Relaxed structures from a DFT study of perovskite SrTiO3 with 2 interstitial H and 1 Sr vacancy in 4 formula units; lowest arrangement found, stress-free

They can include metastable forms, forms that only their symmetry keeps from distorting, and reference structures, such as a clean host or a free molecule. Many lattices were held, and may come from another functional. Learned potentials proposed many of the starting structures, and made any amorphous part.

A crystal, started in the perovskite structure (Sr3Ti4H2O12), loosely relaxed in PBEsol with the lattice free:
{"group": "P2", "cell": {"a": 5.553, "b": 5.574, "c": 7.678, "beta": 90.74}, "sites": [["H", "2e", 0.3626, 0.8772, 0.1282], ["O", "1a", 0, 0.0334, 0], ["O", "1b", 0, 0.9718, 0.5], ["O", "1c", 0.5, 0.4884, 0], ["O", "1d", 0.5, 0.542, 0.5], ["O", "2e", 0.2105, 0.7244, 0.7591], ["O", "2e", 0.2261, 0.2911, 0.2666], ["O", "2e", 0.2689, 0.2341, 0.7285], ["O", "2e", 0.2901, 0.7957, 0.2273], ["Sr", "1a", 0, 0.4904, 0], ["Sr", "1b", 0, 0.4992, 0.5], ["Sr", "1d", 0.5, 0.9897, 0.5], ["Ti", "2e", 0.031, 0.9959, 0.7552], ["Ti", "2e", 0.4969, 0.4738, 0.2465]]}

A crystal, started in the perovskite structure (2 H, 12 O, 3 Sr and 4 Ti atoms), loosely relaxed in PBEsol with the lattice free:
21
Lattice="3.8337 3.8806 0.0216 3.8504 -3.8972 0.0133 -0.0348 -0.0083 -7.9355" pbc="T T T"
H 1.114 -0.869 -7.853
Ti 1.944 1.835 -6.163
O 5.749 0.009 -6.091
O 3.84 -1.891 -5.955
Ti 5.797 1.84 -5.931
O 3.839 1.894 -5.845
O 1.924 0 -5.741
Sr 3.791 3.82 -4.187
Sr 3.824 -0.044 -4.092
O 5.83 1.732 -3.95
O 5.743 -1.745 -3.873
O 1.661 -0.027 -2.265
Ti 1.855 -1.879 -2.133
O 3.9 1.585 -2.058
Ti 1.825 1.838 -2.078
O 3.864 -1.637 -1.943
O 6.138 0.015 -1.677
H 6.981 0.015 -1.182
O 1.791 -1.595 -0.013
Sr 3.958 -0.024 -0.006
O 1.999 1.723 -0.027

A crystal, started in the perovskite structure (Sr3Ti4H2O12), loosely relaxed in PBEsol with the lattice free:
{"group": "Cm", "cell": {"a": 7.708, "b": 7.925, "c": 7.756, "beta": 90.75}, "sites": [["H", "2a", 0.1318, 0.5, 0.8808], ["H", "2a", 0.3813, 0, 0.1694], ["O", "2a", 0.217, 0.5, 0.2341], ["O", "2a", 0.2177, 0.5, 0.7888], ["O", "2a", 0.2686, 0, 0.7286], ["O", "2a", 0.2974, 0, 0.2634], ["O", "4b", 0.0045, 0.2095, 0.2574], ["O", "4b", 0.2502, 0.272, 0.5019], ["O", "4b", 0.2558, 0.2284, 0.0044], ["O", "4b", 0.4998, 0.2786, 0.7483], ["Sr", "2a", 0.0022, 0, 0.0084], ["Sr", "2a", 0.0058, 0, 0.5076], ["Sr", "2a", 0.0109, 0.5, 0.5165], ["Ti", "4b", 0.2368, 0.2652, 0.2563], ["Ti", "4b", 0.266, 0.2345, 0.7694]]}

A crystal, started in the perovskite structure (Sr3Ti4H2O12), relaxed in PBEsol with the lattice free:
{"group": "Cm", "cell": {"a": 7.74, "b": 7.897, "c": 7.743, "beta": 90.06}, "sites": [["H", "2a", 0.3872, 0, 0.36], ["H", "2a", 0.3956, 0, 0.6402], ["O", "2a", 0.225, 0.5, 0.7818], ["O", "2a", 0.2303, 0.5, 0.2138], ["O", "2a", 0.2873, 0, 0.2828], ["O", "2a", 0.2923, 0, 0.7126], ["O", "4b", 0.0035, 0.2192, 0.243], ["O", "4b", 0.0037, 0.2141, 0.7503], ["O", "4b", 0.251, 0.2776, 0.4972], ["O", "4b", 0.2522, 0.2208, 0.9947], ["Sr", "2a", 0.0027, 0, 0.501], ["Sr", "2a", 0.4802, 0, 0.0032], ["Sr", "2a", 0.4907, 0.5, 0.0008], ["Ti", "4b", 0.2345, 0.2632, 0.7521], ["Ti", "4b", 0.2354, 0.2657, 0.2614]]}

A crystal, started in the perovskite structure (Sr3Ti4H2O12), relaxed in r2SCAN+rVV10 with the lattice free:
{"group": "Cm", "cell": {"a": 7.748, "b": 7.915, "c": 7.746, "beta": 90.06}, "sites": [["H", "2a", 0.3859, 0, 0.3593], ["H", "2a", 0.392, 0, 0.6394], ["O", "2a", 0.2267, 0.5, 0.7809], ["O", "2a", 0.2309, 0.5, 0.2155], ["O", "2a", 0.287, 0, 0.2829], ["O", "2a", 0.2912, 0, 0.7129], ["O", "4b", 0.0038, 0.2198, 0.2435], ["O", "4b", 0.0041, 0.2156, 0.7509], ["O", "4b", 0.2509, 0.2769, 0.4976], ["O", "4b", 0.2521, 0.2219, 0.9952], ["Sr", "2a", 0.0025, 0, 0.5009], ["Sr", "2a", 0.4814, 0, 0.0024], ["Sr", "2a", 0.492, 0.5, 0.0008], ["Ti", "4b", 0.2347, 0.2636, 0.751], ["Ti", "4b", 0.2354, 0.2658, 0.261]]}

A crystal, started in the perovskite structure (Sr3Ti4H2O12), relaxed in LDA with the lattice free:
{"group": "Cm", "cell": {"a": 7.671, "b": 7.817, "c": 7.644, "beta": 90.0}, "sites": [["H", "2a", 0.3925, 0, 0.6384], ["H", "2a", 0.394, 0, 0.3617], ["O", "2a", 0.2275, 0.5, 0.2155], ["O", "2a", 0.2281, 0.5, 0.7857], ["O", "2a", 0.2898, 0, 0.7146], ["O", "2a", 0.2906, 0, 0.2865], ["O", "4b", 0.0026, 0.2169, 0.7546], ["O", "4b", 0.0027, 0.2162, 0.2468], ["O", "4b", 0.2514, 0.2773, 0.5006], ["O", "4b", 0.2517, 0.2193, 0.0008], ["Sr", "2a", 0.0026, 0, 0.5002], ["Sr", "2a", 0.4804, 0, 0.9999], ["Sr", "2a", 0.4911, 0.5, 0.0002], ["Ti", "4b", 0.2356, 0.2637, 0.2538], ["Ti", "4b", 0.2357, 0.264, 0.7454]]}
